Relaxed crystal structures

Eu2OIF (Cmme), relaxed in r2SCAN+rVV10:
{"group": "Cmme", "cell": {"a": 5.884, "b": 13.038, "c": 5.887}, "sites": [["Eu", "8m", 0, 0.0907, 0.2262], ["O", "4a", 0.25, 0, 0], ["I", "4g", 0, 0.25, 0.7458], ["F", "4b", 0.25, 0, 0.5]]}

Pb2OIF (Cmme), relaxed in r2SCAN+rVV10:
{"group": "Cmme", "cell": {"a": 5.906, "b": 13.36, "c": 5.917}, "sites": [["Pb", "8m", 0, 0.0933, 0.2206], ["O", "4a", 0.25, 0, 0], ["I", "4g", 0, 0.25, 0.7548], ["F", "4b", 0.25, 0, 0.5]]}

Y(CN2)I (P21/m), relaxed in r2SCAN+rVV10:
{"group": "P2_1/m", "cell": {"a": 5.321, "b": 3.653, "c": 11.174, "beta": 104}, "sites": [["Y", "2e", 0.1838, 0.25, 0.1555], ["N", "2e", 0.8784, 0.75, 0.0713], ["C", "2e", 0.6694, 0.75, 0.1017], ["N", "2e", 0.4636, 0.75, 0.1299], ["I", "2e", 0.1785, 0.75, 0.3735]]}

La(CN2)I (P21/m), relaxed in r2SCAN+rVV10:
{"group": "P2_1/m", "cell": {"a": 4.41, "b": 4.409, "c": 10.266, "beta": 86.79}, "sites": [["La", "2e", 0.287, 0.25, 0.2309], ["N", "2e", 0.808, 0.25, 0.1158], ["C", "2e", 0.7603, 0.25, -0.0004], ["N", "2e", 0.7008, 0.25, 0.8843], ["I", "2e", 0.7648, 0.75, 0.3891]]}

Y(CN2)I (P21/m), relaxed in r2SCAN+rVV10:
{"group": "P2_1/m", "cell": {"a": 4.126, "b": 4.127, "c": 11.256, "beta": 87.98}, "sites": [["Y", "2e", 0.2822, 0.25, 0.2052], ["N", "2e", 0.7953, 0.25, 0.1066], ["C", "2e", 0.7572, 0.25, -0.0005], ["N", "2e", 0.7106, 0.25, 0.8929], ["I", "2e", 0.7637, 0.75, 0.3634]]}

Y(CN2)I (Pmmn), relaxed in r2SCAN+rVV10:
{"group": "Pmmn", "origin": 2, "cell": {"a": 4.006, "b": 4.547, "c": 11.941}, "sites": [["Y", "2a", 0.25, 0.25, 0.1837], ["C", "2b", 0.25, 0.75, 0.0293], ["N", "2b", 0.25, 0.75, 0.1324], ["N", "2b", 0.25, 0.75, 0.9269], ["I", "2b", 0.25, 0.75, 0.6257]]}

LaZrN2I (Cmcm), relaxed in r2SCAN+rVV10:
{"group": "Cmcm", "cell": {"a": 5.806, "b": 13.436, "c": 5.692}, "sites": [["La", "4c", 0, 0.414, 0.25], ["Zr", "4c", 0, 0.0555, 0.25], ["I", "4c", 0, 0.7507, 0.25], ["N", "8e", 0.2343, 0, 0]]}
